Relaxed structures from a DFT study of an O vacancy holding one H in amorphous In-Ga-Zn oxide (In:Ga:Zn = 5:1:6)

They can include metastable forms and reference structures, such as a clean host or a free molecule. Learned potentials proposed many of the starting structures, and made any amorphous part.

A periodic cell (Ga6HIn30O89Zn36, charge +1), relaxed in r2SCAN:
162
Lattice="12.7649 0 0 0 12.7649 0 0 0 12.7649" pbc="T T T"
Zn 5.463 5.254 0.06
Zn 7.05 8.034 0.077
O 2.673 4.041 0.178
Ga 1.849 0.057 0.388
O 8.572 6.897 0.439
O 7.207 9.95 0.442
O 9.11 12.542 0.548
O 5.606 3.384 0.638
Zn 10.273 7.791 0.555
Zn 3.746 2.612 0.682
Zn 3.586 7.725 0.816
O 12.64 4.869 0.922
O 5.467 7.013 0.87
Zn 8.83 2.398 1.028
O 10.844 2.036 1.178
O 9.449 4.33 1.151
O 3.906 9.639 1.4
O 5.527 12.418 1.518
Ga 11.219 3.871 1.559
O 10.164 9.552 1.599
Zn 1.823 4.675 1.699
O 2.189 6.685 1.655
In 0.125 7.093 1.833
O 0.626 9.298 1.795
O 11.919 12.29 1.86
In 5.884 10.384 2.12
O 2.224 12.283 2.103
O 10.768 6.643 2.321
Zn 8.365 12.598 2.411
O 7.644 1.755 2.455
Zn 5.965 2.83 2.473
In 8.647 5.911 2.469
Ga 6.199 6.889 2.631
O 3.945 2.381 2.676
In 2.482 10.213 2.845
In 11.9 10.475 2.8
In 3.992 0.292 2.913
In 11.597 1.177 3.099
O 6.041 8.642 3.236
Zn 8.986 9.418 3.233
O 11.702 3.34 3.275
O 7.745 10.949 3.258
Zn 2.931 6.532 3.496
O 2.123 4.699 3.674
O 4.842 6.28 3.697
O 4.22 11.106 3.828
H 5.402 4.835 3.878
O 9.714 0.508 3.977
O 5.91 3.975 4.046
O 8.982 4.122 3.968
O 0.298 7.202 4.008
O 8.81 7.658 4.142
Zn 8.524 2.056 4.188
O 2.845 8.432 4.176
O 0.834 10.531 4.178
In 10.936 7.372 4.308
O 10.851 9.572 4.314
O 0.277 1.034 4.564
In 3.088 3.023 4.708
Ga 10.656 3.904 4.69
O 3.871 1.003 4.949
In 4.794 8.242 4.96
Zn 1.061 8.702 4.984
Zn 7.47 4.371 5.122
Zn 0.731 5.19 5.063
O 11.501 5.431 5.152
Zn 7.312 10.837 5.202
Zn 0.607 12.084 5.322
O 6.194 12.256 5.815
Zn 9.882 12.48 5.753
O 7.532 2.38 5.856
O 6.553 9.006 5.925
In 4.127 11.705 5.878
O 10.638 2.602 5.969
O 1.365 3.442 5.962
Zn 12.618 2.1 6.081
In 5.58 1.468 6.199
O 4.249 6.579 6.227
In 8.295 7.804 6.249
O 8.98 10.734 6.253
O 4.49 3.335 6.411
O 7.461 5.814 6.386
O 10.456 7.815 6.447
O 11.675 11.907 6.358
In 11.066 9.865 6.475
Zn 5.463 5.144 6.607
O 2.038 11.897 6.628
O 0.393 9.096 6.812
O 4.05 9.705 6.752
Zn 11.448 6.17 6.965
O 0.664 5.857 7.219
O 4.248 0.229 7.688
In 2.156 10.007 7.707
O 9.469 0.14 7.821
In 8.201 1.731 7.767
Zn 10.706 3.305 7.851
O 10.184 5.144 7.858
In 5.843 9.255 7.921
In 3.323 6.663 8.007
O 12.39 2.466 8.081
In 1.237 3.87 8.093
Zn 8.184 4.906 8.054
Ga 2.425 0.188 8.227
Zn 0.321 7.576 8.166
O 8.013 8.848 8.213
Zn 11.46 12.401 8.294
O 6.247 1.628 8.377
O 6.11 4.514 8.371
In 8.573 10.985 8.452
In 4.41 2.974 8.571
O 10.692 10.49 8.576
O 2.389 1.99 8.679
O 3.054 4.761 8.746
O 2.126 8.142 8.731
O 9.008 3.166 8.94
O 5.066 7.541 8.892
O 6.432 10.993 8.915
Zn 5.546 12.688 9.15
O 2.682 11.339 9.219
O 0.379 12.71 9.194
O 11.624 7.356 9.404
O 8.271 6.281 9.546
Zn 10.231 6.036 9.592
In 6.225 5.865 9.928
Zn 8.248 8.161 10.022
In 0.218 1.774 10.246
In 11.16 9.278 10.171
O 0.755 3.784 10.354
Zn 1.163 11.385 10.393
O 0.436 9.526 10.526
O 4.487 3.154 10.621
Zn 9.848 2.903 10.72
Zn 1.646 8.017 10.675
O 8.391 11.351 10.728
O 10.985 1.378 10.825
Zn 4.638 7.951 10.812
In 2.859 4.593 10.958
O 1.491 6.209 11.037
O 6.528 8.415 10.978
O 10.52 4.819 11.142
Zn 6.616 10.441 11.064
O 6.188 0.703 11.225
O 4.537 5.969 11.186
O 9.559 8.734 11.344
In 6.358 2.813 11.474
O 4.891 11.156 11.522
Zn 8.161 0.314 11.585
O 7.059 4.82 11.587
In 12.514 5.381 11.594
O 3.143 8.492 11.787
O 8.38 2.246 11.879
O 11.278 10.966 11.955
Zn 8.85 5.244 12.19
O 0.534 0.942 12.263
O 1.689 11.162 12.283
Zn 3.44 10.301 12.355
Ga 5.06 12.69 12.49
In 0.081 9.748 12.633
In 9.233 10.496 12.646
In 11.27 0.31 12.676
O 3.478 0.856 12.684
O 12.125 7.626 12.651

A periodic cell (Ga6HIn30O89Zn36, charge +1), relaxed in HSE06:
162
Lattice="12.7649 0 0 0 12.7649 0 0 0 12.7649" pbc="T T T"
Zn 5.479 5.269 0.063
Zn 7.066 8.041 0.082
O 2.657 4.052 0.178
Ga 1.849 0.058 0.379
O 8.594 6.902 0.413
O 7.223 9.956 0.454
O 5.588 3.397 0.646
Zn 10.286 7.811 0.561
O 9.109 12.539 0.55
Zn 3.728 2.627 0.703
Zn 3.587 7.737 0.827
O 12.627 4.852 0.921
O 5.473 7.021 0.881
Zn 8.828 2.403 1.03
O 10.834 2.032 1.198
O 9.455 4.335 1.151
O 3.9 9.65 1.403
O 5.495 12.407 1.53
Ga 11.211 3.862 1.57
O 10.167 9.576 1.592
Zn 1.809 4.695 1.706
O 2.178 6.696 1.665
In 0.129 7.142 1.828
O 0.636 9.342 1.788
O 11.893 12.297 1.888
In 5.884 10.388 2.111
O 2.223 12.289 2.093
O 10.764 6.654 2.317
In 8.653 5.927 2.439
Zn 8.369 12.599 2.415
O 7.638 1.757 2.457
Zn 5.96 2.836 2.478
Ga 6.207 6.911 2.642
O 3.943 2.377 2.69
In 2.482 10.226 2.843
In 11.909 10.482 2.802
In 3.973 0.294 2.919
In 11.582 1.175 3.119
O 6.019 8.662 3.237
Zn 8.998 9.437 3.224
O 11.706 3.331 3.276
O 7.736 10.953 3.259
Zn 2.932 6.537 3.503
O 2.131 4.703 3.695
O 4.85 6.303 3.708
O 4.188 11.123 3.835
H 5.419 4.857 3.873
O 9.707 0.513 3.993
O 5.92 4.002 4.04
O 8.998 4.111 3.962
O 0.275 7.24 3.978
O 8.814 7.682 4.144
Zn 8.518 2.059 4.19
O 2.85 8.441 4.18
O 0.839 10.543 4.166
In 10.93 7.383 4.294
O 10.865 9.581 4.309
O 0.249 1.018 4.576
In 3.098 3.026 4.716
Ga 10.666 3.915 4.681
O 3.871 1.016 4.947
In 4.787 8.238 4.961
Zn 1.055 8.719 4.966
Zn 7.491 4.383 5.103
Zn 0.736 5.174 5.094
O 11.506 5.445 5.132
Zn 7.301 10.835 5.202
Zn 0.601 12.074 5.334
O 6.179 12.259 5.795
Zn 9.875 12.457 5.76
O 7.521 2.371 5.861
O 6.543 8.989 5.925
In 4.125 11.697 5.87
O 10.66 2.624 5.963
O 1.386 3.424 5.966
Zn 12.625 2.111 6.081
In 5.571 1.459 6.193
In 8.293 7.809 6.231
O 4.256 6.596 6.254
O 8.973 10.716 6.255
O 4.505 3.334 6.406
O 7.472 5.816 6.38
O 10.449 7.819 6.424
O 11.664 11.88 6.366
In 11.062 9.851 6.472
Zn 5.472 5.153 6.599
O 2.043 11.886 6.626
O 0.411 9.101 6.81
O 4.058 9.71 6.763
Zn 11.423 6.167 6.952
O 0.64 5.822 7.21
O 4.257 0.193 7.66
In 2.17 9.996 7.704
O 9.434 0.128 7.821
In 8.179 1.72 7.762
Zn 10.707 3.301 7.839
O 10.182 5.138 7.867
In 5.854 9.241 7.912
In 3.363 6.666 8.04
O 12.403 2.485 8.096
In 1.261 3.845 8.091
Zn 8.192 4.921 8.058
Zn 0.356 7.555 8.136
Ga 2.444 0.182 8.206
O 8.013 8.835 8.201
Zn 11.45 12.368 8.294
O 6.23 1.618 8.364
O 6.109 4.527 8.37
In 8.573 10.966 8.45
O 2.436 1.986 8.626
In 4.425 2.99 8.563
O 10.68 10.474 8.575
O 3.05 4.767 8.748
O 2.142 8.13 8.735
O 9.008 3.143 8.915
O 5.093 7.542 8.905
O 6.443 10.974 8.897
Zn 5.552 12.66 9.103
O 2.662 11.34 9.202
O 0.36 12.715 9.2
O 11.609 7.377 9.323
Zn 10.256 6.03 9.597
O 8.278 6.268 9.579
In 6.236 5.844 9.938
Zn 8.239 8.156 10.02
In 11.173 9.252 10.148
In 0.184 1.747 10.259
O 0.795 3.717 10.372
Zn 1.151 11.376 10.382
O 0.424 9.517 10.539
O 4.504 3.171 10.605
Zn 9.817 2.887 10.707
Zn 1.625 7.988 10.692
O 8.377 11.354 10.73
Zn 4.653 7.944 10.824
O 10.976 1.385 10.86
In 2.88 4.59 10.962
O 1.457 6.166 11.011
O 6.534 8.427 10.99
O 10.547 4.801 11.133
Zn 6.614 10.447 11.085
O 4.549 5.964 11.179
O 6.183 0.714 11.27
O 9.574 8.76 11.318
In 6.341 2.81 11.506
O 4.885 11.158 11.539
Zn 8.142 0.313 11.61
O 7.06 4.807 11.593
In 12.555 5.233 11.601
O 3.14 8.474 11.783
O 8.363 2.257 11.885
O 11.279 10.997 11.97
Zn 8.861 5.242 12.181
O 0.521 0.937 12.274
Zn 3.427 10.287 12.349
O 1.686 11.169 12.272
Ga 5.043 12.692 12.503
In 0.064 9.779 12.636
In 9.244 10.506 12.629
In 11.266 0.314 12.702
O 3.471 0.869 12.691
O 12.142 7.689 12.68

A periodic cell (Ga6HIn30O89Zn36, charge +1), relaxed in r2SCAN:
162
Lattice="12.7649 0 0 0 12.7649 0 0 0 12.7649" pbc="T T T"
O 2.725 4.086 0.171
Zn 7.016 8.002 0.16
O 8.537 6.816 0.389
Ga 1.828 12.756 0.426
O 5.613 3.263 0.529
Zn 3.723 2.582 0.632
Zn 10.213 7.775 0.573
O 7.261 9.891 0.587
O 9.143 12.511 0.579
Zn 8.846 2.346 0.941
O 12.623 4.901 0.919
O 5.463 6.86 0.91
Zn 3.607 7.646 0.865
O 9.481 4.281 1.057
O 10.873 2.002 1.16
Ga 11.244 3.819 1.51
O 3.974 9.545 1.513
O 10.248 9.57 1.606
Zn 1.826 4.675 1.684
O 2.182 6.674 1.713
O 5.521 12.366 1.652
O 0.671 9.281 1.821
In 0.114 7.088 1.864
O 11.95 12.306 1.883
O 2.217 12.178 2.133
In 5.921 10.333 2.239
Zn 5.969 2.794 2.345
In 8.623 5.757 2.34
O 7.727 1.75 2.409
O 10.621 6.68 2.389
Zn 8.362 12.647 2.436
O 3.832 2.361 2.648
Ga 6.132 6.681 2.678
In 12.03 10.511 2.835
In 3.936 0.269 2.939
In 2.551 10.171 2.948
In 11.578 1.181 3.135
O 11.699 3.352 3.245
Zn 9.145 9.744 3.236
O 6.2 8.491 3.285
O 7.714 11.04 3.354
Zn 2.944 6.497 3.549
O 2.041 4.715 3.677
O 8.98 4.157 3.949
O 4.828 6.263 3.852
H 7.638 8.154 3.885
O 9.705 0.542 4.025
O 0.231 7.268 4.002
O 4.268 11.102 3.953
O 6.094 3.355 4.14
Zn 8.503 2.139 4.207
O 8.588 8.065 4.231
In 10.874 7.435 4.304
O 2.849 8.404 4.25
O 10.887 9.626 4.319
O 0.885 10.543 4.258
O 0.321 1.041 4.554
In 2.98 3.024 4.657
Ga 10.659 3.94 4.656
O 3.826 1.024 4.946
Zn 7.343 4.562 4.912
In 4.812 8.245 5.013
Zn 1.053 8.694 5.033
Zn 0.682 5.209 5.095
O 11.456 5.492 5.118
Zn 7.282 10.989 5.307
Zn 0.63 12.119 5.389
In 5.742 1.813 5.566
Zn 9.863 12.595 5.842
O 10.698 2.606 5.886
O 6.223 12.509 5.877
O 7.721 2.385 6.038
O 1.33 3.463 5.974
O 6.507 9.122 5.995
In 4.191 11.903 6.027
Zn 12.624 2.096 6.083
O 7.403 5.911 6.255
O 4.211 6.659 6.315
O 8.965 10.789 6.302
O 4.428 3.329 6.374
In 8.229 7.895 6.411
O 10.381 7.854 6.381
O 11.668 11.963 6.402
Zn 5.349 5.136 6.533
In 11.046 9.925 6.495
O 2.076 11.978 6.697
O 0.362 9.123 6.841
O 4.055 9.854 6.818
Zn 11.384 6.203 6.954
O 0.581 5.87 7.205
O 10.092 5.13 7.741
In 2.147 10.037 7.715
Zn 10.611 3.253 7.761
O 9.437 0.161 7.911
O 4.233 0.475 7.926
Zn 8.119 4.864 7.906
In 8.019 1.658 7.955
In 5.777 9.323 8
O 12.329 2.477 8.077
In 1.159 3.898 8.106
In 3.328 6.652 8.112
O 6.118 4.482 8.232
Zn 0.313 7.578 8.185
Ga 2.372 0.192 8.346
O 7.97 8.902 8.309
Zn 11.419 12.428 8.365
In 4.343 2.751 8.491
In 8.562 11.009 8.523
O 10.678 10.48 8.601
O 3.02 4.716 8.699
O 2.11 8.162 8.737
O 2.202 1.983 8.801
O 9.015 3.158 8.915
O 5.074 7.567 8.942
O 6.401 11.062 8.961
O 6.324 1.756 9.074
O 0.364 12.651 9.229
O 11.549 7.325 9.342
O 2.678 11.317 9.274
Zn 5.515 12.73 9.346
O 8.213 6.293 9.442
Zn 10.162 5.959 9.509
In 6.194 5.768 9.837
Zn 8.209 8.113 10.101
In 0.258 1.766 10.227
In 11.142 9.233 10.171
O 0.703 3.805 10.376
Zn 1.143 11.334 10.441
O 4.401 3.118 10.55
O 0.411 9.471 10.566
Zn 9.868 2.849 10.655
Zn 1.692 8.027 10.7
O 11.027 1.345 10.812
O 8.379 11.306 10.777
In 2.827 4.55 10.91
Zn 4.68 7.909 10.879
O 1.478 6.21 10.991
O 10.507 4.815 11.084
O 4.535 5.927 11.128
O 6.53 8.45 11.069
Zn 6.597 10.449 11.118
In 6.349 2.692 11.226
O 6.199 0.583 11.439
O 9.566 8.7 11.385
O 7.036 4.725 11.482
In 12.486 5.409 11.572
Zn 8.163 0.276 11.651
O 4.875 11.077 11.66
O 8.394 2.21 11.807
O 3.17 8.432 11.856
O 11.28 10.951 11.953
Zn 8.813 5.177 12.085
O 0.562 0.902 12.263
O 1.679 11.092 12.326
Zn 3.42 10.228 12.482
Ga 5.048 12.611 12.64
In 11.298 0.288 12.668
Zn 5.443 5.13 12.732
O 12.087 7.596 12.707
In 0.041 9.71 12.67
In 9.245 10.476 12.67
O 3.464 0.783 12.76

A periodic cell (Ga6HIn30O89Zn36, charge +1), relaxed in HSE06:
162
Lattice="12.7649 0 0 0 12.7649 0 0 0 12.7649" pbc="T T T"
Zn 7.038 8.01 0.149
O 2.714 4.089 0.171
O 8.556 6.821 0.379
Ga 1.838 12.752 0.412
O 5.605 3.273 0.54
Zn 10.229 7.794 0.579
O 7.277 9.9 0.579
O 9.152 12.512 0.582
Zn 3.719 2.593 0.651
Zn 8.852 2.349 0.943
O 12.618 4.892 0.929
O 5.475 6.865 0.908
Zn 3.611 7.66 0.865
O 9.491 4.288 1.061
O 10.874 2.006 1.179
Ga 11.243 3.814 1.529
O 3.972 9.557 1.508
O 10.249 9.589 1.589
Zn 1.822 4.687 1.692
O 2.192 6.677 1.727
O 5.485 12.356 1.661
O 0.679 9.32 1.808
In 0.142 7.135 1.855
O 11.918 12.318 1.921
O 2.219 12.184 2.119
In 5.929 10.341 2.213
In 8.65 5.778 2.316
O 7.725 1.753 2.402
Zn 5.963 2.764 2.358
O 10.607 6.697 2.395
Zn 8.389 12.662 2.454
O 3.845 2.353 2.665
Ga 6.137 6.717 2.667
In 12.041 10.521 2.836
In 2.556 10.182 2.941
In 3.917 0.267 2.953
In 11.554 1.188 3.166
Zn 9.147 9.754 3.217
O 11.687 3.351 3.259
O 6.18 8.514 3.275
O 7.708 11.045 3.342
Zn 2.958 6.488 3.564
O 2.062 4.708 3.704
O 4.859 6.263 3.855
H 7.631 8.183 3.877
O 9.688 0.572 4.04
O 8.977 4.178 3.957
O 0.217 7.314 3.962
O 4.221 11.122 3.961
Zn 8.46 2.183 4.219
O 6.144 3.328 4.164
O 8.571 8.091 4.22
O 2.867 8.404 4.246
O 0.893 10.552 4.243
In 10.887 7.452 4.29
O 10.89 9.638 4.305
O 0.29 1.029 4.571
In 3.002 3.018 4.679
Ga 10.65 3.966 4.659
Zn 7.274 4.747 4.725
O 3.834 1.039 4.952
In 4.811 8.223 5.016
Zn 1.059 8.71 5.012
Zn 0.689 5.167 5.129
O 11.473 5.511 5.1
Zn 7.264 10.992 5.296
Zn 0.616 12.108 5.399
In 5.755 1.795 5.593
O 10.717 2.641 5.886
O 6.168 12.475 5.865
Zn 9.838 12.599 5.854
O 1.365 3.438 5.991
O 6.483 9.106 5.991
In 4.162 11.895 6.019
Zn 12.627 2.112 6.088
O 7.733 2.228 6.069
O 7.383 5.943 6.211
O 4.204 6.641 6.321
O 10.363 7.865 6.344
O 8.948 10.791 6.303
O 4.448 3.307 6.401
In 8.218 7.913 6.384
O 11.646 11.943 6.403
In 11.028 9.921 6.481
Zn 5.356 5.123 6.557
O 2.072 11.97 6.703
O 0.377 9.126 6.83
O 4.049 9.857 6.839
Zn 11.357 6.211 6.941
O 0.558 5.834 7.197
O 10.068 5.132 7.723
In 2.15 10.023 7.718
Zn 10.613 3.26 7.754
O 4.221 0.462 7.94
Zn 8.117 4.89 7.868
O 9.423 0.135 7.952
In 8.027 1.645 8.003
In 5.779 9.322 7.99
O 12.34 2.507 8.094
In 1.175 3.886 8.115
In 3.361 6.651 8.129
Zn 0.346 7.556 8.144
O 6.16 4.493 8.232
Ga 2.362 0.177 8.348
O 7.965 8.894 8.285
Zn 11.404 12.39 8.367
In 4.329 2.706 8.501
In 8.559 10.992 8.526
O 10.667 10.446 8.591
O 3.014 4.726 8.707
O 2.122 8.142 8.737
O 2.207 1.968 8.798
O 9.038 3.143 8.917
O 5.096 7.566 8.936
O 6.409 11.043 8.954
O 6.32 1.737 9.089
O 11.531 7.325 9.242
O 0.344 12.656 9.231
O 2.641 11.303 9.269
Zn 5.52 12.707 9.332
Zn 10.172 5.938 9.502
O 8.222 6.287 9.469
In 6.215 5.745 9.843
Zn 8.203 8.117 10.087
In 11.152 9.184 10.13
In 0.247 1.752 10.234
O 0.737 3.765 10.398
Zn 1.109 11.325 10.438
O 4.415 3.132 10.533
O 0.39 9.451 10.577
Zn 9.861 2.834 10.66
Zn 1.68 8.002 10.707
O 8.372 11.307 10.781
O 11.041 1.361 10.854
In 2.843 4.548 10.914
Zn 4.695 7.896 10.872
O 1.458 6.182 10.996
O 10.535 4.816 11.084
O 4.555 5.918 11.113
O 6.536 8.455 11.069
Zn 6.599 10.451 11.146
In 6.339 2.685 11.247
O 9.586 8.718 11.359
O 6.2 0.592 11.475
O 7.043 4.71 11.486
In 12.52 5.308 11.592
Zn 8.154 0.275 11.677
O 4.872 11.089 11.667
O 8.384 2.217 11.811
O 3.177 8.418 11.843
O 11.292 10.987 11.97
Zn 8.826 5.176 12.08
O 0.563 0.895 12.268
O 1.674 11.09 12.316
Zn 3.412 10.219 12.463
In 9.267 10.492 12.649
In 11.309 0.299 12.697
Zn 5.459 5.134 12.729
O 12.104 7.63 12.735
In 0.019 9.732 12.669
Ga 5.034 12.617 12.65
O 3.461 0.796 12.758
